Relaxed point defects in AlLiMg4CuAgIn2S10 (P1)

Each is one defect in a periodic cell, named by the atoms that it adds and removes. Nearby atoms may have rearranged, and its site needn't be the most stable one. Unless it was free, the lattice is the bulk crystal's, which may come from another functional.

S in place of one Ag atom (Ag2Al3Cu3In6Li3Mg12S31, charge +1), loosely relaxed in r2SCAN:
60
Lattice="2.1415 -10.2971 -0.0336 -9.2095 -5.1063 0.0329 -2.5548 -5.0441 -12.5534" pbc="T T T"
Al -7.175 -15.361 -12.476
Al -11.692 -10.203 -12.437
Al -4.724 -10.181 -12.43
S -6.186 -17.301 -11.875
S -10.619 -12.117 -11.869
S -3.773 -12.135 -11.874
Mg -8.251 -11.701 -11.273
Mg -1.411 -11.723 -11.289
Mg -5.965 -6.59 -11.266
S -0.233 -13.868 -10.802
S -7.084 -13.827 -10.765
S -4.682 -8.664 -10.735
Cu -7.252 -18.407 -10.096
Cu -4.898 -13.239 -10.113
Cu -2.488 -8.08 -10.071
S -3.878 -15.251 -9.505
S -1.49 -10.1 -9.481
S -8.358 -10.105 -9.448
In -8.329 -14.884 -8.797
In -5.979 -9.771 -8.826
In -3.661 -4.601 -8.822
S -7.259 -17.004 -8.275
S -4.87 -11.852 -8.28
S -2.571 -6.699 -8.229
Mg -5.02 -16.375 -7.644
Mg -9.513 -11.241 -7.58
Mg -2.639 -11.204 -7.602
S -1.455 -13.268 -7.001
S -6.012 -8.139 -6.973
S -8.304 -13.254 -6.942
Li -5.996 -12.779 -6.361
Li -3.728 -7.741 -6.381
Li -8.36 -17.947 -6.348
S -4.89 -14.848 -5.726
S -2.558 -9.697 -5.655
S -9.481 -9.772 -5.57
Mg -7.09 -9.337 -5.162
Mg -2.643 -14.22 -5.122
Mg -0.228 -9.269 -5.123
S -5.963 -11.31 -4.45
S 0.861 -11.328 -4.519
S -3.76 -6.072 -4.309
In -6.107 -15.838 -3.854
In -3.713 -10.734 -3.729
In -1.254 -5.754 -3.641
S -7.001 -7.69 -3.276
S -2.555 -12.845 -3.145
S -0.22 -7.866 -3.101
S -5.056 -6.444 -2.696
Ag -7.055 -12.302 -2.414
Ag -2.321 -1.991 -2.409
S -5.917 -14.529 -1.706
S -3.57 -9.342 -1.656
S -1.116 -4.2 -1.685
Mg -3.601 -13.809 -1.208
Mg -7.959 -8.67 -1.158
Mg -1.265 -8.774 -1.102
S -6.784 -10.676 -0.465
S 0.062 -10.729 -0.463
S -4.347 -5.396 -0.401

S in place of one Cu atom (Ag3Al3Cu2In6Li3Mg12S31, charge +1), relaxed in r2SCAN:
60
Lattice="2.1415 -10.2971 -0.0336 -9.2095 -5.1063 0.0329 -2.5548 -5.0441 -12.5534" pbc="T T T"
Al -4.923 -10.192 -12.455
Al -2.592 -5.049 -12.499
S -6.122 -17 -12.14
S -3.922 -12.146 -11.942
S -10.738 -12.063 -11.826
Mg -1.548 -11.749 -11.405
Mg -3.821 -16.839 -11.314
Mg -8.415 -11.608 -11.226
S -0.398 -13.837 -10.865
S -7.144 -13.732 -10.801
S -4.769 -8.681 -10.728
Cu -4.919 -13.237 -10.141
Cu -2.562 -8.137 -10.105
S -8.574 -8.039 -9.801
S -3.895 -15.238 -9.5
S -1.564 -10.165 -9.541
S -8.262 -10.162 -9.131
In -8.424 -14.888 -8.969
In -3.645 -4.608 -8.865
In -5.776 -9.736 -8.66
S -7.107 -17.068 -8.265
S -4.829 -11.908 -8.269
S -2.594 -6.736 -8.276
Mg -2.594 -11.282 -7.584
Mg -6.968 -6.038 -7.511
Mg -9.623 -11.36 -7.379
S -8.283 -13.381 -7.031
S -1.403 -13.314 -7.016
S -5.92 -8.114 -6.849
Li -5.987 -12.812 -6.35
Li -3.622 -7.644 -6.278
Li -1.292 -2.711 -6.276
S -4.849 -14.83 -5.656
S -2.507 -9.716 -5.714
S -9.364 -9.792 -5.559
Mg -2.525 -14.347 -5.093
Mg -0.195 -9.295 -5.103
Mg -7.061 -9.235 -4.984
S 0.941 -11.342 -4.618
S -5.974 -11.3 -4.491
S -3.625 -6.117 -4.439
In -6.04 -15.923 -3.799
In -3.712 -10.765 -3.837
In -1.364 -5.718 -3.706
S -2.569 -12.847 -3.177
S -0.198 -7.815 -3.154
S -7.091 -7.718 -3.076
Ag -0.163 -12.293 -2.582
Ag -7.05 -12.238 -2.425
Ag -4.78 -6.925 -2.364
S -3.649 -9.204 -1.82
S -5.978 -14.489 -1.71
S -1.277 -4.221 -1.666
Mg -3.675 -13.754 -1.245
Mg -1.295 -8.752 -1.214
Mg -8.174 -8.622 -1.124
S -0.013 -10.739 -0.566
S -6.877 -10.589 -0.485
S -4.565 -5.391 -0.35
Al -4.731 -10.115 -0.058

S in place of one Mg atom (Ag3Al3Cu3In6Li3Mg11S31, charge +2), loosely relaxed in r2SCAN:
60
Lattice="2.1415 -10.2971 -0.0336 -9.2095 -5.1063 0.0329 -2.5548 -5.0441 -12.5534" pbc="T T T"
Al -7.204 -15.335 -12.495
Al -4.849 -10.19 -12.496
Al -11.681 -10.161 -12.439
S -6.167 -17.263 -11.874
S -3.798 -12.107 -11.899
S -10.701 -12.108 -11.838
Mg -3.774 -16.859 -11.393
Mg -8.339 -11.725 -11.327
Mg -1.425 -11.708 -11.336
S -7.059 -13.809 -10.769
S -0.231 -13.822 -10.78
S -4.708 -8.664 -10.771
Cu -9.352 -8.173 -10.168
Cu -4.792 -13.173 -10.101
Cu -2.496 -8.146 -10.085
S -3.814 -15.141 -9.678
S -1.43 -10.135 -9.475
S -8.423 -10.161 -9.449
In -6.048 -9.802 -8.988
In -8.304 -14.787 -8.827
In -3.629 -4.602 -8.791
S -7.094 -17.136 -8.306
S -4.877 -11.778 -8.268
S -2.597 -6.742 -8.273
Mg -2.618 -11.178 -7.575
S -7.334 -6.315 -7.613
Mg -9.552 -11.286 -7.537
S -1.451 -13.246 -7.007
S -6.277 -8.036 -7.047
S -8.268 -13.284 -6.929
Li -5.978 -12.766 -6.341
Li -3.67 -7.569 -6.295
Li -1.351 -2.637 -6.174
S -2.556 -9.643 -5.682
S -9.434 -9.765 -5.632
S -4.867 -14.752 -5.537
Mg -2.519 -14.338 -5.068
Mg -0.223 -9.251 -5.068
Mg -7.215 -9.229 -4.902
S 0.896 -11.298 -4.505
S -5.951 -11.204 -4.528
S -3.668 -6.13 -4.421
In -3.688 -10.754 -3.793
In -1.391 -5.719 -3.76
In -6.061 -15.889 -3.736
S -2.55 -12.838 -3.147
S -0.179 -7.761 -3.138
S -7.066 -7.69 -3.066
Ag -7.007 -12.217 -2.476
Ag -0.176 -12.28 -2.45
Ag -4.688 -7.134 -2.352
S -5.916 -14.447 -1.665
S -3.546 -9.351 -1.68
S -1.217 -4.227 -1.706
Mg -1.22 -8.7 -1.186
Mg -5.726 -3.527 -1.176
Mg -8.113 -8.669 -1.132
S 0.081 -10.657 -0.516
S -6.796 -10.634 -0.469
S -4.456 -5.487 -0.421

S in place of one Mg atom (Ag3Al3Cu3In6Li3Mg11S31, charge -2), loosely relaxed in r2SCAN:
60
Lattice="2.1415 -10.2971 -0.0336 -9.2095 -5.1063 0.0329 -2.5548 -5.0441 -12.5534" pbc="T T T"
Al -7.068 -15.398 -12.513
Al -11.672 -10.13 -12.458
Al -4.798 -10.186 -12.408
S -5.148 -16.732 -12.253
S -10.621 -12.065 -11.856
S -3.786 -12.145 -11.908
S -7.027 -17.587 -11.663
Mg -1.397 -11.707 -11.385
Mg -8.261 -11.703 -11.271
S -7.045 -13.84 -10.783
S -4.666 -8.662 -10.784
S -0.327 -13.873 -10.725
Cu -2.506 -8.141 -10.119
Cu -4.819 -13.251 -10.048
Cu -9.536 -8.313 -9.637
S -3.886 -15.255 -9.48
S -1.431 -10.136 -9.515
S -8.277 -10.184 -9.371
In -5.865 -9.675 -8.872
In -8.274 -14.916 -8.83
In -3.756 -4.69 -8.783
S -4.835 -11.807 -8.262
S -2.485 -6.726 -8.274
S -7.215 -16.983 -8.101
Mg -4.92 -16.344 -7.628
Mg -2.575 -11.254 -7.633
Mg -9.468 -11.244 -7.532
S -8.26 -13.285 -6.954
S -1.399 -13.287 -6.985
S -5.905 -8.107 -6.943
Li -5.944 -12.77 -6.356
Li -3.595 -7.65 -6.35
Li -1.272 -2.564 -6.25
S -4.836 -14.832 -5.672
S -2.472 -9.714 -5.708
S -9.336 -9.728 -5.605
Mg -2.527 -14.335 -5.103
Mg -7.016 -9.199 -5.07
Mg -0.162 -9.246 -5.092
S -5.935 -11.259 -4.471
S 0.922 -11.29 -4.486
S -3.569 -6.101 -4.492
In -6.025 -15.867 -3.782
In -3.658 -10.753 -3.804
In -1.304 -5.679 -3.742
S -2.524 -12.854 -3.179
S -0.181 -7.782 -3.129
S -7.063 -7.697 -3.141
Ag -7.001 -12.266 -2.386
Ag -0.15 -12.205 -2.391
Ag -4.724 -6.972 -2.428
S -3.619 -9.222 -1.804
S -5.801 -14.472 -1.705
S -1.199 -4.217 -1.69
Mg -1.235 -8.782 -1.152
Mg -8.097 -8.607 -1.154
Mg -3.45 -13.666 -1.076
S 0.142 -10.624 -0.49
S -6.777 -10.537 -0.513
S -4.423 -5.454 -0.412

S in place of one Mg atom (Ag3Al3Cu3In6Li3Mg11S31, charge -4), relaxed in r2SCAN:
60
Lattice="2.1415 -10.2971 -0.0336 -9.2095 -5.1063 0.0329 -2.5548 -5.0441 -12.5534" pbc="T T T"
Al -4.847 -10.128 -12.462
Al -11.679 -10.177 -12.437
Al -7.161 -15.308 -12.301
S -3.766 -12.052 -11.929
S -6.203 -17.306 -11.797
S -10.613 -12.071 -11.828
Mg -1.412 -11.76 -11.371
Mg -8.263 -11.609 -11.177
Mg -5.942 -6.647 -11.181
S -0.281 -13.872 -10.771
S -4.75 -8.722 -10.75
S -7.208 -13.786 -10.6
Cu -4.952 -13.164 -10.264
Cu -2.606 -8.101 -10.149
Cu -7.302 -18.39 -10.024
S -3.943 -15.11 -9.618
S -1.562 -10.144 -9.619
S -8.319 -10.029 -9.342
In -3.734 -4.743 -8.762
In -8.522 -14.854 -8.703
S -4.812 -11.886 -8.4
S -2.348 -6.676 -8.362
S -7.365 -16.958 -8.212
In -6.075 -9.802 -8.212
Mg -5.101 -16.27 -7.684
Mg -2.609 -11.272 -7.689
S -5.53 -7.534 -7.61
Mg -9.427 -11.074 -7.416
S -1.557 -13.365 -6.99
S -8.236 -13.187 -6.972
Li -5.871 -13.006 -6.596
Li -3.509 -7.669 -6.395
Li 0.72 -12.81 -6.267
S -2.239 -9.665 -6.034
S -6.338 -9.855 -5.692
S -4.89 -14.95 -5.647
S -9.621 -9.623 -5.544
Mg -0.132 -9.166 -5.099
Mg -4.731 -4.111 -4.947
S -6.271 -11.726 -4.764
S 0.884 -11.234 -4.43
S -3.738 -6.248 -4.386
In -4.07 -10.148 -3.988
In -1.456 -5.69 -3.787
In -8.154 -5.772 -3.698
S -2.705 -12.833 -3.187
S -0.279 -7.774 -3.085
S -7.084 -7.811 -3.033
Ag -0.38 -12.331 -2.522
Ag -7.071 -12.1 -2.449
Ag -4.769 -7.268 -2.275
S -5.952 -14.439 -1.68
S -1.221 -4.218 -1.702
Mg -3.58 -13.773 -1.222
S -3.453 -9.202 -1.221
Mg -8.103 -8.663 -1.106
Mg -1.166 -8.75 -1.075
S 0.082 -10.76 -0.448
S -6.752 -10.634 -0.433
S -4.465 -5.464 -0.405

S in place of one Mg atom (Ag3Al3Cu3In6Li3Mg11S31, charge +1, atomic moments summing to 0.7 μB), loosely relaxed in r2SCAN:
60
Lattice="2.1415 -10.2971 -0.0336 -9.2095 -5.1063 0.0329 -2.5548 -5.0441 -12.5534" pbc="T T T"
Al -7.196 -15.342 -12.481
Al -4.846 -10.174 -12.513
Al -11.687 -10.167 -12.448
S -6.151 -17.257 -11.868
S -10.697 -12.116 -11.853
S -3.802 -12.089 -11.914
Mg -3.771 -16.804 -11.327
Mg -8.328 -11.757 -11.338
Mg -1.432 -11.708 -11.332
S -0.247 -13.83 -10.802
S -4.715 -8.654 -10.785
S -7.056 -13.835 -10.745
Cu -9.388 -8.182 -10.186
Cu -4.802 -13.151 -10.112
Cu -2.502 -8.135 -10.081
S -3.803 -15.102 -9.629
S -8.425 -10.183 -9.489
S -1.439 -10.133 -9.474
In -6.051 -9.805 -9.001
In -8.292 -14.865 -8.8
In -3.649 -4.581 -8.782
S -7.271 -17.239 -8.307
S -4.881 -11.772 -8.268
S -2.597 -6.724 -8.267
Mg -9.541 -11.289 -7.564
Mg -2.622 -11.188 -7.575
S -7.487 -6.468 -7.541
S -1.42 -13.227 -6.987
S -6.331 -8.135 -7.05
S -8.267 -13.291 -6.945
Li -5.977 -12.739 -6.32
Li -3.684 -7.566 -6.304
Li -1.319 -2.618 -6.187
S -2.561 -9.648 -5.674
S -9.438 -9.783 -5.634
S -4.796 -14.632 -5.535
Mg -0.216 -9.256 -5.083
Mg -2.495 -14.292 -5.036
Mg -7.216 -9.22 -4.913
S 0.956 -11.269 -4.534
S -5.959 -11.187 -4.489
S -3.665 -6.117 -4.425
In -5.988 -15.813 -3.812
In -3.688 -10.768 -3.781
In -1.386 -5.735 -3.766
S -2.498 -12.807 -3.098
S -0.181 -7.78 -3.138
S -7.078 -7.662 -3.092
Ag -7.01 -12.238 -2.454
Ag -2.243 -1.961 -2.456
Ag -4.697 -7.146 -2.372
S -5.899 -14.45 -1.658
S -3.547 -9.345 -1.671
S -1.206 -4.224 -1.727
Mg -8.101 -8.658 -1.157
Mg -1.216 -8.708 -1.173
Mg -5.714 -3.515 -1.155
S 0.077 -10.671 -0.517
S -6.794 -10.628 -0.464
S -4.451 -5.498 -0.435

S in place of one Mg atom (Ag3Al3Cu3In6Li3Mg11S31, charge -1, atomic moments summing to 0.8 μB), loosely relaxed in r2SCAN:
60
Lattice="2.1415 -10.2971 -0.0336 -9.2095 -5.1063 0.0329 -2.5548 -5.0441 -12.5534" pbc="T T T"
Al -7.089 -15.334 -12.479
Al -11.686 -10.153 -12.476
Al -4.798 -10.174 -12.423
S -5.094 -16.696 -12.093
S -10.642 -12.078 -11.855
S -3.787 -12.134 -11.906
S -6.974 -17.549 -11.701
Mg -1.406 -11.688 -11.38
Mg -8.293 -11.694 -11.283
S -0.335 -13.874 -10.752
S -7.055 -13.806 -10.755
S -4.687 -8.659 -10.786
Cu -2.534 -8.142 -10.118
Cu -4.78 -13.211 -10.032
Cu -9.555 -8.302 -9.705
S -3.928 -15.218 -9.488
S -1.455 -10.129 -9.508
S -8.297 -10.17 -9.383
In -5.878 -9.666 -8.884
In -8.31 -14.889 -8.819
In -3.749 -4.698 -8.803
S -4.842 -11.798 -8.253
S -2.502 -6.729 -8.282
S -7.218 -16.977 -8.174
Mg -4.938 -16.358 -7.609
Mg -2.572 -11.253 -7.617
Mg -9.481 -11.248 -7.526
S -1.421 -13.311 -7.002
S -5.908 -8.111 -6.959
S -8.263 -13.28 -6.949
Li -5.95 -12.78 -6.342
Li -3.598 -7.659 -6.34
Li -1.275 -2.57 -6.283
S -4.825 -14.836 -5.677
S -2.468 -9.725 -5.695
S -9.336 -9.721 -5.621
Mg -7.016 -9.205 -5.074
Mg -0.158 -9.25 -5.079
Mg -4.657 -4.051 -5.043
S -5.934 -11.265 -4.47
S 0.94 -11.297 -4.51
S -3.564 -6.118 -4.48
In -6.008 -15.886 -3.787
In -3.661 -10.774 -3.806
In -1.297 -5.677 -3.755
S -2.512 -12.855 -3.142
S -0.153 -7.769 -3.133
S -7.042 -7.708 -3.141
Ag -6.979 -12.262 -2.374
Ag -0.121 -12.197 -2.409
Ag -4.698 -7.024 -2.424
S -3.588 -9.271 -1.768
S -5.806 -14.482 -1.7
S -1.198 -4.216 -1.7
Mg -1.205 -8.76 -1.171
Mg -8.099 -8.61 -1.166
Mg -5.588 -3.436 -1.056
S 0.118 -10.631 -0.482
S -6.771 -10.533 -0.496
S -4.416 -5.483 -0.413

S in place of one Al atom (Ag3Al2Cu3In6Li3Mg12S31, charge +1), loosely relaxed in r2SCAN:
60
Lattice="2.1415 -10.2971 -0.0336 -9.2095 -5.1063 0.0329 -2.5548 -5.0441 -12.5534" pbc="T T T"
Al -7.199 -15.318 -12.467
Al -4.907 -10.264 -12.485
S -2.57 -5.34 -12.487
S -6.183 -17.255 -11.872
S -3.827 -12.166 -11.895
S -10.886 -12.273 -11.798
Mg -8.357 -11.669 -11.251
Mg -1.48 -11.656 -11.286
Mg -5.972 -6.641 -11.205
S -7.139 -13.782 -10.763
S -4.794 -8.753 -10.758
S -0.218 -13.613 -10.571
Cu -4.929 -13.242 -10.117
Cu -7.286 -18.294 -10.016
Cu -2.624 -8.149 -9.982
S -3.831 -15.218 -9.557
S -1.517 -10.075 -9.45
S -8.401 -10.063 -9.443
In -8.351 -14.837 -8.771
In -1.488 -14.808 -8.795
In -6.028 -9.787 -8.755
S -4.873 -11.859 -8.29
S -2.555 -6.653 -8.271
S -7.227 -16.92 -8.22
Mg -4.944 -16.326 -7.649
Mg -2.649 -11.222 -7.56
Mg -9.517 -11.174 -7.541
S -8.292 -13.196 -6.954
S -5.957 -8.094 -6.987
S -1.45 -13.235 -6.915
Li -5.97 -12.782 -6.352
Li -8.348 -17.931 -6.319
Li -3.652 -7.654 -6.347
S -4.825 -14.823 -5.749
S -2.488 -9.677 -5.672
S -9.372 -9.683 -5.612
Mg -0.168 -9.221 -5.109
Mg -7.054 -9.143 -5.062
Mg -4.686 -4.079 -5.037
S 0.945 -11.263 -4.538
S -5.918 -11.196 -4.544
S -3.638 -6.164 -4.462
In -5.984 -15.857 -3.856
In -3.656 -10.775 -3.815
In -1.36 -5.72 -3.828
S -2.556 -12.878 -3.134
S -0.16 -7.765 -3.147
S -7.056 -7.682 -3.096
Ag -2.291 -2.124 -2.631
Ag -6.999 -12.106 -2.516
Ag -4.648 -7.192 -2.401
S -5.906 -14.301 -1.927
S -3.486 -9.39 -1.669
S -1.262 -4.294 -1.706
Mg -8.148 -8.757 -1.265
Mg -3.63 -13.819 -1.192
Mg -1.165 -8.704 -1.19
S 0.154 -10.929 -0.574
S -4.522 -5.531 -0.453
S -6.807 -10.615 -0.445

S in place of one In atom (Ag3Al3Cu3In5Li3Mg12S31, charge +1), loosely relaxed in r2SCAN:
60
Lattice="2.1415 -10.2971 -0.0336 -9.2095 -5.1063 0.0329 -2.5548 -5.0441 -12.5534" pbc="T T T"
Al -7.244 -15.267 -12.473
Al -4.865 -10.189 -12.501
Al -11.703 -10.069 -12.356
S -3.84 -12.104 -11.888
S -6.2 -17.168 -11.836
S -10.716 -12.054 -11.833
Mg -3.813 -16.808 -11.318
Mg -1.466 -11.653 -11.34
Mg -8.348 -11.639 -11.293
S -7.118 -13.748 -10.761
S -4.763 -8.661 -10.8
S -0.327 -13.774 -10.683
Cu -7.299 -18.353 -10.104
Cu -4.909 -13.222 -10.108
Cu -2.568 -8.097 -10.116
S -3.897 -15.231 -9.466
S -1.527 -10.085 -9.48
S -8.374 -10.047 -9.459
In -5.979 -9.794 -8.869
In -8.366 -14.845 -8.836
In -3.673 -4.615 -8.74
S -7.337 -16.978 -8.262
S -2.54 -6.712 -8.28
S -4.872 -11.865 -8.249
Mg -7.182 -6.248 -7.733
Mg -9.501 -11.221 -7.606
Mg -2.626 -11.226 -7.6
S -8.264 -13.24 -6.956
S -5.89 -8.158 -7.015
S -1.569 -13.315 -6.881
Li -3.565 -7.729 -6.358
Li -1.344 -2.676 -6.448
Li -5.992 -12.762 -6.291
S -4.972 -15.156 -5.651
S -9.392 -9.738 -5.65
S -2.368 -9.773 -5.628
Mg -7.061 -9.27 -5.218
Mg -0.078 -9.191 -5.068
Mg -4.701 -4.138 -4.926
S -7.972 -16.477 -4.502
S -3.613 -6.213 -4.481
S -5.939 -11.228 -4.414
S -8.176 -5.711 -3.961
In -3.648 -10.77 -3.77
In -1.336 -5.734 -3.799
S -7.195 -7.532 -3.354
S -2.505 -12.865 -3.094
S -0.149 -7.779 -3.109
Ag -0.111 -12.24 -2.478
Ag -4.795 -7.101 -2.441
Ag -6.968 -12.294 -2.346
S -3.606 -9.284 -1.708
S -1.217 -4.227 -1.748
S -5.89 -14.364 -1.456
Mg -1.255 -8.686 -1.153
Mg -8.164 -8.534 -1.153
Mg -3.613 -13.769 -1.084
S 0.05 -10.649 -0.495
S -6.851 -10.501 -0.491
S -4.467 -5.493 -0.478

Li in place of one S atom (Ag3Al3Cu3In6Li4Mg12S29, charge +1), loosely relaxed in r2SCAN:
60
Lattice="2.1415 -10.2971 -0.0336 -9.2095 -5.1063 0.0329 -2.5548 -5.0441 -12.5534" pbc="T T T"
Al -7.244 -15.225 -12.463
Al -0.415 -15.234 -12.506
S -6.239 -17.157 -11.909
S -3.911 -12.071 -11.903
S -10.752 -11.97 -11.795
Mg -1.549 -11.62 -11.359
Mg -3.865 -16.751 -11.294
Mg -8.355 -11.577 -11.296
S -4.799 -8.613 -10.854
S -7.153 -13.712 -10.772
S -0.307 -13.706 -10.807
Cu -7.299 -18.296 -10.113
Cu -4.948 -13.165 -10.079
Cu -2.62 -8.055 -10.098
S -3.913 -15.161 -9.465
S -1.528 -10.033 -9.528
S -8.402 -10.007 -9.448
In -5.991 -9.698 -8.914
In -8.364 -14.828 -8.802
In -1.536 -14.811 -8.834
S -7.252 -16.918 -8.277
S -2.626 -6.654 -8.284
S -4.906 -11.767 -8.241
Mg -5.018 -16.282 -7.558
Mg -9.577 -11.224 -7.621
Mg -2.624 -11.177 -7.636
S -1.454 -13.216 -6.96
S -5.928 -8.069 -7.035
S -8.288 -13.198 -6.948
Li -8.328 -17.879 -6.317
Li -5.957 -12.865 -6.299
Li -3.622 -7.622 -6.29
S -2.35 -9.671 -5.698
S -4.845 -14.903 -5.554
S -9.458 -9.734 -5.647
Mg -7.101 -9.488 -5.557
Mg -4.678 -4.076 -5.054
Mg 0.03 -9.331 -5.044
S -8.026 -16.472 -4.395
S -5.899 -11.187 -4.388
S -3.726 -6.185 -4.34
In -3.487 -10.783 -3.881
In -1.414 -5.732 -3.783
In -7.812 -6.043 -3.577
S -2.496 -12.861 -3.122
S -0.219 -7.783 -3.14
Li -5.989 -9.727 -2.603
Ag -5.447 -7.076 -2.577
Ag -0.103 -12.205 -2.481
Ag -7.079 -12.365 -2.387
S -3.74 -9.212 -1.786
S -1.193 -4.207 -1.75
S -5.921 -14.484 -1.687
Mg -3.638 -13.762 -1.167
Mg -1.331 -8.642 -1.18
Mg -8.185 -8.4 -1.117
S -4.518 -5.5 -0.553
S -0.022 -10.593 -0.49
S -6.877 -10.474 -0.539
Al -2.362 -5.109 0

Li in place of one S atom (Ag3Al3Cu3In6Li4Mg12S29, charge +3), loosely relaxed in r2SCAN:
60
Lattice="2.1415 -10.2971 -0.0336 -9.2095 -5.1063 0.0329 -2.5548 -5.0441 -12.5534" pbc="T T T"
Al -4.933 -10.193 -12.534
Al -7.213 -15.364 -12.372
Al -2.534 -5.05 -12.446
S -3.845 -12.084 -11.922
S -6.176 -17.268 -11.842
S -10.618 -12.007 -11.843
Mg -3.823 -16.766 -11.291
Mg -1.463 -11.9 -11.245
Mg -8.291 -11.641 -11.189
S -4.712 -8.608 -10.888
S -0.205 -13.887 -10.751
S -7.101 -13.775 -10.768
Cu -7.241 -18.36 -10.057
Cu -4.898 -13.182 -10.124
Cu -2.546 -8.024 -10.134
S -1.514 -10.063 -9.637
S -3.88 -15.166 -9.482
S -8.337 -10.026 -9.395
In -5.925 -9.647 -8.939
In -8.363 -14.823 -8.811
In -3.66 -4.61 -8.761
S -7.286 -16.924 -8.279
S -4.911 -11.76 -8.314
S -2.584 -6.728 -8.267
Mg -2.639 -11.213 -7.72
Mg -5.053 -16.303 -7.648
Mg -9.573 -11.189 -7.597
S -5.92 -8.023 -7.058
S -1.442 -13.218 -7.011
S -8.311 -13.194 -6.95
Li -8.349 -17.864 -6.374
Li -5.975 -12.743 -6.421
Li -3.657 -7.643 -6.345
S -2.558 -9.705 -5.778
S -4.817 -14.751 -5.71
S -9.422 -9.648 -5.655
Mg -7.072 -9.586 -5.732
Mg -0.276 -9.233 -5.173
Mg -4.614 -4.04 -5.078
S 0.885 -11.268 -4.479
S -3.602 -6.136 -4.492
S -5.976 -11.173 -4.333
In -6.301 -15.262 -3.93
In -3.55 -10.866 -3.908
In -1.307 -5.676 -3.804
S -0.255 -7.809 -3.17
S -2.487 -12.904 -3.146
Li -6.077 -9.714 -2.468
Ag -7.105 -12.483 -2.436
Ag -2.271 -1.965 -2.362
Ag -4.137 -7.065 -2.32
S -5.84 -14.535 -1.656
S -3.675 -9.431 -1.727
S -1.2 -4.221 -1.7
Mg -3.542 -13.766 -1.162
Mg -1.301 -8.689 -1.171
S -6.828 -10.732 -0.459
S 0.027 -10.623 -0.49
S -4.523 -5.502 -0.44
Mg 0.6 -4.019 -0.057

Li in place of one S atom (Ag3Al3Cu3In6Li4Mg12S29, charge -1), relaxed in r2SCAN:
60
Lattice="2.1415 -10.2971 -0.0336 -9.2095 -5.1063 0.0329 -2.5548 -5.0441 -12.5534" pbc="T T T"
Al -11.679 -10.126 -12.475
Al -4.814 -10.136 -12.535
Al -7.157 -15.375 -12.406
S -6.149 -17.305 -11.872
S -3.832 -12.087 -11.899
S -10.766 -12.038 -11.681
Mg -8.322 -11.675 -11.457
Mg -3.782 -16.825 -11.345
Mg -1.481 -11.692 -11.29
S -7.107 -13.785 -10.77
S -0.259 -13.79 -10.804
S -4.734 -8.644 -10.795
Cu -7.25 -18.387 -10.077
Cu -4.91 -13.188 -10.107
Cu -2.607 -8.082 -9.971
S -3.856 -15.197 -9.548
S -8.37 -10.118 -9.517
S -1.503 -10.08 -9.473
In -1.5 -14.863 -8.851
In -6.008 -9.72 -8.871
In -8.333 -14.849 -8.783
S -7.218 -16.948 -8.276
S -4.892 -11.794 -8.267
S -2.59 -6.662 -8.169
Mg -4.975 -16.243 -7.614
Mg -9.519 -11.168 -7.596
Mg -2.634 -11.212 -7.6
S -5.959 -8.066 -7.058
S -1.442 -13.255 -6.984
S -8.309 -13.188 -6.967
Li -8.355 -17.883 -6.3
Li -6.028 -12.642 -6.292
Li -3.706 -7.586 -6.212
S -4.874 -14.653 -5.777
S -2.471 -9.66 -5.701
S -9.432 -9.723 -5.604
Mg -0.123 -9.214 -5.078
Mg -7.145 -8.946 -5.122
Mg -4.72 -4.113 -5.084
S 0.907 -11.251 -4.509
S -5.959 -10.999 -4.35
In -7.928 -6.314 -4.278
S -3.802 -6.19 -4.225
In -3.53 -10.814 -3.836
In -1.467 -5.67 -3.76
S -2.512 -12.908 -3.155
S -0.21 -7.72 -3.138
Ag -2.235 -1.997 -2.454
Ag -6.947 -12.51 -2.442
Li -5.876 -9.74 -2.399
Ag -5.874 -7.176 -2.319
S -5.861 -14.683 -1.764
S -3.555 -9.415 -1.675
S -1.056 -4.186 -1.7
Mg -1.243 -8.672 -1.179
Mg -5.783 -3.554 -1.175
Mg -7.912 -8.434 -1.069
S 0.049 -10.631 -0.511
S -4.39 -5.469 -0.549
S -6.767 -10.711 -0.436

Li in place of one S atom (Ag3Al3Cu3In6Li4Mg12S29, charge -3), loosely relaxed in r2SCAN:
60
Lattice="2.1415 -10.2971 -0.0336 -9.2095 -5.1063 0.0329 -2.5548 -5.0441 -12.5534" pbc="T T T"
Al -11.601 -10.229 -12.389
Al -4.832 -10.212 -12.324
S -6.028 -17.261 -12.158
S -10.568 -12.124 -11.787
S -3.706 -12.128 -11.802
Mg -1.362 -11.701 -11.284
Mg -5.858 -6.637 -11.196
S -6.682 -13.887 -11.144
Mg -8.143 -11.892 -10.937
S -9.277 -18.962 -10.697
S -4.836 -8.749 -10.625
Cu -7.449 -17.288 -10.479
Cu -2.625 -8.228 -10.161
Cu -4.753 -13.239 -10.011
S -1.577 -10.18 -9.477
S -3.788 -15.283 -9.449
In -8.512 -14.049 -8.94
In -6.617 -9.94 -8.918
Li -9.289 -8.774 -8.876
In -3.582 -4.668 -8.703
S -7.345 -16.485 -8.436
S -2.6 -6.838 -8.318
S -5.082 -11.882 -8.213
Mg -2.825 -11.25 -7.705
Mg -5.027 -16.392 -7.602
Mg -9.541 -11.667 -7.506
S -1.527 -13.243 -7.012
S -6.049 -8.183 -6.994
S -9.34 -9.464 -6.732
Li -8.415 -17.717 -6.576
S -8.313 -13.363 -6.387
Li -3.732 -7.701 -6.276
Li -6.011 -12.878 -6.237
S -2.531 -9.821 -5.725
S -4.79 -14.929 -5.614
Mg -7.382 -9.304 -5.192
Mg -4.549 -4.212 -5.052
Mg -0.289 -9.466 -4.784
S -6.064 -11.278 -4.457
S -3.234 -6.096 -4.52
S 0.929 -11.537 -4.438
In -3.764 -10.89 -3.925
In -0.682 -5.52 -3.853
In -8.155 -5.745 -3.752
S -2.543 -12.948 -3.197
S -6.984 -7.814 -3.136
S -0.25 -8.01 -2.905
Ag -4.547 -6.954 -2.598
Ag -7.111 -12.389 -2.447
Ag -2.326 -2.093 -2.283
S -3.54 -9.366 -1.956
S -5.859 -14.576 -1.681
S -1.195 -4.194 -1.431
Mg -5.632 -3.728 -1.226
Mg -8.067 -8.694 -1.118
Mg -1.326 -8.775 -0.986
S -6.734 -10.698 -0.49
S 0.125 -10.704 -0.359
S -4.447 -5.639 -0.325
Al -4.539 -10.276 -0.178
